Relaxed structures from a DFT study of interstitial H near the interface of amorphous HfO2 on amorphous InGa3Zn2O8

They can include metastable forms and reference structures, such as a clean host or a free molecule. Learned potentials proposed many of the starting structures, and made any amorphous part.

A periodic cell (Ga60HHf80In20O320Zn40, charge -1), relaxed in HSE06:
521
Lattice="11 11 0 -11 11 0 0 0 25.96" pbc="T T T"
O -4.725 8.447 0.041
O 6.121 8.598 0.003
O -2.852 12.462 0.019
Ga 0.866 4.897 0.155
Ga 0.811 15.86 0.222
O 0.64 1.364 0.399
O 0.565 12.321 0.429
Ga 1.711 9.477 0.526
Ga -9.142 9.336 0.553
O -6.728 10.969 0.661
O 4.247 11.036 0.658
O 4.456 16.683 0.709
O 0.735 18.915 0.67
O 4.392 5.962 0.771
O -0.709 5.948 0.873
O 0.255 8.324 0.856
O -7.501 8.444 0.938
O 3.3 8.536 0.887
O -0.799 16.823 0.914
O -2.812 9.891 0.956
Zn -6.189 12.856 1.034
Zn 4.739 12.921 1.014
In -1.28 2.503 1.111
In -1.297 13.424 1.156
O 7.784 9.882 1.376
O 1.743 5.593 1.665
O -3.859 5.911 1.728
Zn -3.58 11.543 1.708
Zn 7.284 11.833 1.715
H -4.875 14.716 1.729
O -3.705 17.229 1.686
Zn 6.96 8.139 1.756
Zn -3.866 8.158 1.799
O 1.737 16.489 1.75
In 9.855 9.907 1.908
O -9.937 10.359 1.948
Ga -6.454 9.669 2.048
In -1.063 9.767 2.007
O 1.081 10.42 2.019
Ga 4.411 9.817 2.072
Ga -9.566 12.342 2.128
O 6.193 13.653 2.132
Zn 5.644 15.63 2.082
Zn -5.393 16.159 2.082
Ga 0.352 6.826 2.239
Ga 1.34 12.309 2.193
O 3.099 13.014 2.199
O -7.854 13.123 2.152
Ga 0.371 17.908 2.309
O 0.552 3.046 2.409
O 0.474 13.991 2.411
O -2.325 14.74 2.43
O -1.4 18.847 2.42
In 3.282 6.905 2.49
O -2.029 7.774 2.541
O 9.319 11.933 2.466
Ga -2.066 16.581 2.522
In 3.335 17.686 2.547
O -2.148 3.776 2.574
O -4.679 9.959 2.637
O -1.664 11.806 2.572
Zn 2.616 3.915 2.7
Ga -2.242 5.662 2.674
O -5.024 12.524 2.668
Zn 2.576 14.83 2.679
O 5.109 8.119 2.843
O -5.978 7.819 3
O 5.767 11.07 2.951
O 1.687 18.955 3.124
O 1.544 7.91 3.152
Zn -4.019 14.126 3.162
O 4.131 5.082 3.383
O -7.496 10.317 3.431
O 4.175 15.812 3.407
O -0.496 5.804 3.543
O 3.328 10.167 3.526
O -0.394 16.682 3.545
Zn 7.491 13.889 3.615
Ga -9.297 9.755 3.72
Zn 4.027 12.023 3.701
Zn -6.781 12.171 3.704
Ga 1.476 9.714 3.831
Ga 0.127 4.11 3.878
Ga 0.161 15.002 3.942
O -0.684 9.635 4.119
O -9.802 11.761 4.057
O 1.108 11.765 4.148
O -0.884 20.811 4.136
O -2.816 17.139 4.222
Ga -4.283 10.457 4.337
O -2.885 6.048 4.441
Ga 6.746 10.674 4.444
In 10.078 11.881 4.518
In -1.968 19.029 4.486
O 1.842 4.37 4.554
In -1.984 7.964 4.647
O 7.046 8.891 4.561
In -1.021 11.826 4.626
O 1.884 14.956 4.61
Ga -5.508 7.738 4.734
Ga 5.372 7.914 4.696
O 3.413 6.985 4.908
O 8.003 12.002 4.937
O -4.447 14.659 4.941
O 3.076 17.62 4.93
O -3.957 8.749 5.003
O -0.747 2.994 5.054
O -0.818 13.96 5.097
Ga 3.413 5.122 5.169
O -3.008 11.499 5.188
O -7.371 13.188 5.204
O 6.607 14.51 5.155
Ga 3.381 15.859 5.218
O 3.739 12.889 5.322
O -5.502 11.201 5.514
Ga -3.759 16.229 5.47
O 1.637 20.305 5.548
Ga -3.859 5.145 5.654
O 5.905 6.477 5.669
O 1.605 9.347 5.672
O -5.292 6.274 5.781
O 5.906 11.2 5.989
In 1.902 12.32 6.035
In -9.085 12.393 5.975
Zn -5.877 13.974 6.086
Ga 2.603 18.873 6.096
Ga 2.749 8.073 6.201
O -6.573 8.532 6.249
Zn 5.087 13.843 6.23
O 4.572 8.71 6.37
O -1.295 18.956 6.446
Zn -0.035 20.423 6.537
O -0.149 0.42 6.574
O -1.255 7.919 6.567
O -0.164 11.408 6.668
Ga -0.57 3.417 6.829
O 4.086 4.588 6.819
Zn -0.009 9.398 6.764
Ga -6.443 10.285 6.794
Ga -3.932 11.597 6.829
Ga 7.466 12.085 6.768
Ga -0.485 14.479 6.828
O 4.024 15.402 6.903
Ga 4.741 10.4 7.127
O -3.036 16.191 7.194
O -0.409 16.255 7.198
O 1.082 2.751 7.308
O -3.06 5.153 7.334
O -0.468 5.165 7.306
O -8.016 11.058 7.317
O 1.158 13.777 7.309
Zn 5.668 7.22 7.39
Zn -5.399 7.257 7.412
O 3.043 11.045 7.426
O -4.658 13.199 7.442
O -1.893 2.326 7.612
O 6.344 13.276 7.62
Ga -1.848 17.613 7.571
Ga -1.864 6.573 7.662
O 2.057 7.408 7.752
O 8.338 10.747 7.782
O -1.706 13.519 7.804
O 1.977 18.46 7.761
O -2.615 10.764 7.922
O -5.043 10.401 7.994
O -3.623 7.588 8.234
O 7.401 7.636 8.231
Ga 9.942 11.622 8.221
Ga -1.12 11.801 8.244
Zn 0.923 5.897 8.309
Zn 0.919 16.892 8.328
O 5.797 10.399 8.62
In -3.317 14.573 8.596
O 0.378 20.846 8.639
In -3.314 3.575 8.725
Ga 4.202 4.703 8.734
O 0.465 9.76 8.716
Ga -3.498 9.362 8.805
Ga -8.811 10.354 8.833
Ga 4.192 15.628 8.801
O -6.477 6.646 8.898
O 4.555 6.672 8.889
Ga 7.455 9.405 8.85
Ga 2.219 10.35 8.923
Zn 1.761 2.672 9.024
Zn 1.782 13.638 9.047
Zn -5.598 12.639 9.076
O -7.232 13.905 9.135
Zn 5.491 12.492 9.222
O 3.785 13.832 9.219
O -0.812 17.89 9.215
O -0.798 6.864 9.261
Ga 2.846 18.397 9.441
Ga 2.864 7.393 9.475
O -7.517 9.201 9.502
O -4.972 15.63 9.468
O 2.388 5.456 9.611
O 3.47 9.178 9.602
O 5.994 15.618 9.576
O 2.367 16.452 9.619
O -9.058 11.778 9.937
Ga -0.252 8.671 10.041
O 1.96 11.78 10.008
Ga -0.273 19.688 9.974
In -4.687 6.631 10.147
O -2.038 9.258 10.146
O 8.95 9.316 10.123
O -1.12 11.986 10.11
O 9.91 11.996 10.053
O 7.18 13.044 10.143
O -3.885 13.067 10.057
In 6.339 6.629 10.161
O -4.613 8.929 10.353
O -2.137 4.15 10.488
O 6.433 8.821 10.488
O -2.165 15.162 10.454
O 1.358 7.8 10.634
O -6.223 11.641 10.558
O 1.358 18.867 10.591
Ga -1.464 5.864 10.726
Ga -6.208 9.848 10.722
Ga 4.874 9.861 10.699
Ga -1.458 16.86 10.677
O 1.139 3.14 10.773
O 4.858 11.675 10.828
O 1.09 14.149 10.765
Ga -2.759 11.949 10.994
Ga 8.323 11.922 11.037
Zn -10.505 11.424 11.129
O -2.903 6.851 11.164
Zn 0.48 11.446 11.153
In -7.676 12.975 11.168
In 3.349 12.984 11.223
O -2.861 17.852 11.175
Ga 1.858 4.802 11.409
Ga 1.832 15.787 11.422
Zn -3.762 14.498 11.534
Ga -3.088 8.828 11.645
Zn 7.265 14.464 11.612
O 3.539 3.985 11.706
O -0.02 5.308 11.704
Ga 7.96 8.793 11.68
O 3.534 15.019 11.705
O -0.034 16.336 11.692
O 5.111 6.634 11.849
O -5.896 6.689 11.848
O 0.083 20.594 11.849
O 0.12 9.597 11.869
In -0.695 3.128 12.047
In -0.745 14.13 12.005
O -3.393 10.695 12.176
O 7.72 10.669 12.226
O 4.508 9.326 12.399
O -6.476 9.365 12.421
Ga 4.731 5.033 12.532
Ga 1.153 8.026 12.507
O -2.665 13.095 12.489
O 8.389 13.082 12.53
Ga 4.733 16.072 12.512
Ga 1.124 19.038 12.489
O 0.031 1.276 12.822
O 2.121 6.298 12.829
O 0.006 12.31 12.846
O 2.102 17.337 12.817
O -8.128 11.944 12.9
O 2.837 11.96 12.947
O -4.781 15.078 12.978
O 6.214 15.118 12.988
Zn -5.296 8.027 13.208
Zn 5.705 8.02 13.18
O -3.401 8.262 13.333
O 1.309 14.752 13.327
O 1.285 3.701 13.36
O -0.401 7.391 13.399
O 7.604 8.232 13.37
O -0.411 18.411 13.415
Zn -0.584 10.42 13.468
Zn 10.386 10.405 13.469
Zn 3.47 10.222 13.632
Zn -7.565 10.204 13.661
O -1.29 4.194 13.806
O -1.273 15.169 13.81
Hf 0.261 5.506 13.877
Hf 0.243 16.52 13.862
Hf 1.612 1.924 14.1
O 2.119 8.603 14.061
Hf -3.587 11.796 14.076
Hf 7.438 11.796 14.105
Hf 1.586 12.981 14.094
O 2.103 19.62 14.055
O 4.31 5.232 14.374
O 4.29 16.257 14.354
Zn -2.061 7.498 14.5
Zn -2.078 18.459 14.54
Hf 3.195 6.916 14.711
O -2.069 10.681 14.696
O 8.936 10.668 14.749
O -5.257 13.005 14.726
O 5.75 13.021 14.721
Hf 3.161 17.926 14.707
O -6.09 7.933 14.966
O 4.941 7.921 14.965
O -10.473 10.749 15.058
O 0.527 10.764 15.074
Hf -5.267 14.994 15.057
Hf 5.7 15.01 15.052
O -4.877 10.6 15.268
O 6.133 10.61 15.269
O -2.519 13.12 15.325
O 8.509 13.12 15.346
O 1.67 5.675 15.367
O 1.652 16.68 15.36
O -7.723 10.59 15.541
O 3.304 10.582 15.526
O -7.923 13.442 15.494
O 3.055 13.463 15.503
O -3.702 5.044 15.594
O -0.92 5.938 15.612
O -3.671 16.03 15.588
O -0.93 16.928 15.607
O 0.467 2.131 15.765
Hf -1.885 4.094 15.798
O 0.432 13.177 15.756
Hf -1.866 15.069 15.808
O -3.035 7.91 16.113
Hf 1.588 9.44 16.15
Hf -1.047 11.837 16.087
Hf 9.968 11.829 16.117
Hf -6.383 11.96 16.129
Hf 4.614 11.977 16.119
Hf -9.443 9.441 16.183
O -3.035 18.867 16.173
Hf -4.839 8.841 16.428
Hf 6.179 8.851 16.42
O 2.734 7.673 16.588
O 2.704 18.675 16.603
O 0.008 8.097 16.698
O -0.012 19.082 16.721
O -0.045 4.079 17.029
O -5.577 14.944 17.049
O 5.391 14.931 17.037
Hf 1.847 2.962 17.147
Hf 0.678 6.183 17.073
O -0.046 15.102 17.058
Hf 0.666 17.175 17.078
Hf 1.832 13.972 17.16
O 5.496 7.176 17.549
O -0.924 10.378 17.488
O 10.14 10.36 17.509
O -5.514 7.172 17.554
O -5.03 12.202 17.618
O 5.952 12.2 17.614
O -2.565 4.237 17.704
Hf -1.869 8.477 17.721
O -2.553 15.28 17.724
Hf -4.165 5.588 17.809
Hf -4.147 16.611 17.815
Hf -1.864 19.479 17.762
O -1.464 1.795 17.898
O -6.071 9.713 17.899
O -3.532 9.651 17.902
O 4.952 9.7 17.893
O 7.499 9.69 17.896
O -8.835 10.073 17.911
O 2.145 10.073 17.893
O -1.457 12.846 17.857
O -7.486 12.858 17.889
O 3.494 12.854 17.884
O 2.183 4.802 17.995
O 2.164 15.821 18.005
Hf -7.323 8.077 18.445
Hf 3.706 8.064 18.424
O 1.067 1.762 18.557
O -2.754 6.81 18.635
O 1.05 12.744 18.552
O -2.769 17.843 18.712
Hf -5.709 13.824 18.82
Hf 5.269 13.817 18.813
Hf -0.936 3.609 18.887
O -0.238 5.716 18.888
O 1.673 7.466 18.945
Hf -0.948 14.654 18.914
O -0.257 16.764 18.916
O 1.657 18.518 19.002
Hf -4.589 10.923 19.203
Hf 6.409 10.926 19.215
Hf -0.9 11.437 19.225
Hf 10.083 11.387 19.271
Hf -8.316 11.489 19.327
Hf 2.677 11.477 19.32
O -4.902 15.749 19.439
O 6.07 15.734 19.424
O -0.857 8.37 19.5
O -0.868 19.437 19.564
O 3.857 6.44 19.662
O 3.821 17.428 19.661
O -4.073 13.089 19.815
O 6.907 13.074 19.811
Hf 1.792 5.586 19.9
Hf 1.771 16.625 19.92
O -6.361 11.924 19.985
O 4.626 11.927 19.974
O -7.722 9.405 20.103
O 3.293 9.417 20.053
O -2.616 10.779 20.062
O 8.357 10.798 20.116
O -2.152 4.481 20.232
O 0.777 10.746 20.161
O -10.2 10.774 20.18
O 0.732 3.875 20.313
O 0.732 14.895 20.309
O -2.131 15.526 20.302
Hf -1.532 6.459 20.413
Hf 0.969 8.726 20.448
O -1.113 13.075 20.444
O 4.168 14.431 20.431
O -1.116 2.05 20.469
O -6.778 14.431 20.461
Hf -1.547 17.504 20.476
Hf 0.967 19.764 20.534
O -4.858 9.73 20.903
O 6.142 9.744 20.916
O -8.626 12.605 21.134
O 2.355 12.584 21.125
Hf 4.752 5.33 21.18
O 0.427 6.75 21.233
Hf 4.712 16.311 21.186
O -2.951 7.63 21.27
Hf 7.598 14.249 21.287
Hf -3.421 14.277 21.307
O 0.404 17.786 21.275
O -2.934 18.701 21.362
Hf 0.567 2.282 21.544
Hf 0.565 13.294 21.539
O 2.682 5.539 21.711
Hf -2.904 9.594 21.728
O 2.639 16.587 21.744
Hf 8.105 9.645 21.82
Hf -6.624 9.034 21.888
Hf 4.37 9.062 21.857
O -0.713 9.354 21.862
O -0.728 20.514 21.924
O -4.385 4.881 21.972
O -5.721 7.157 21.997
O 5.273 7.191 22.042
O 2.306 8.395 22.042
Hf -6.789 12.999 22.024
Hf 4.193 13.027 22.008
O -4.367 15.94 22.008
O 2.294 19.424 22.154
O -1.864 5.666 22.415
O -6.752 10.955 22.531
O 4.236 10.986 22.514
O 6.208 13.148 22.517
O -4.788 13.179 22.521
O -1.879 16.745 22.537
Hf -3.768 6.635 22.906
O -2.301 13.811 22.923
O -6.751 14.974 22.939
O 4.227 14.985 22.903
O -2.336 2.82 22.954
Hf 1.675 6.74 23.027
Hf -3.778 17.716 22.992
O 0.45 3.458 23.14
O 0.498 14.47 23.134
Hf 1.624 17.755 23.092
O 0.379 11.959 23.218
O 0.453 0.939 23.252
O -2.372 10.789 23.314
O -3.854 8.659 23.396
O 7.116 8.783 23.47
O 8.692 10.748 23.511
Hf -0.293 10.094 23.605
Hf -1.311 15.342 23.848
Hf -0.309 21.154 23.754
Hf -1.37 4.384 23.876
O 0.297 19.195 23.91
O 0.569 8.226 23.994
O -6.709 8.912 24.037
O 4.144 8.961 23.986
O -7.833 12.707 24.024
O 3.146 12.738 24.002
O 0.327 5.775 24.423
O 3.12 6.346 24.37
Hf -3.919 13.243 24.438
Hf 7.07 13.211 24.423
O 3.114 17.362 24.401
O -5.176 5.972 24.488
Hf 3.929 10.901 24.547
O 0.291 16.785 24.512
O 5.779 6.017 24.553
Hf -7.055 10.857 24.582
Hf 1.281 2.201 24.682
O -2.474 6.487 24.656
O -4.896 11.327 24.681
O 6.074 11.315 24.692
Hf 1.232 13.133 24.706
Hf 4.166 4.508 24.793
Hf 4.09 15.476 24.807
O -2.599 17.838 24.77
O -1.474 9.223 24.989
Hf -3.472 9.896 24.974
O -9.063 10.287 24.961
O 1.882 10.444 24.953
O -3.02 15.056 24.952
O -2.963 3.899 25.112
Hf 7.524 9.976 25.147
Hf -0.767 7.358 25.266
Hf 4.561 7.525 25.349
Hf -6.346 7.434 25.39
O 5.387 13.997 25.394
Hf -0.787 18.39 25.404
O -0.326 3.532 25.548
O 2.335 3.865 25.466
O -5.596 13.988 25.453
O -0.357 14.475 25.538
O 2.282 14.81 25.5
O -1.321 20.464 25.547
Zn -3.751 5.502 25.834
Zn -3.699 16.586 25.84
O 8.169 12.249 25.908
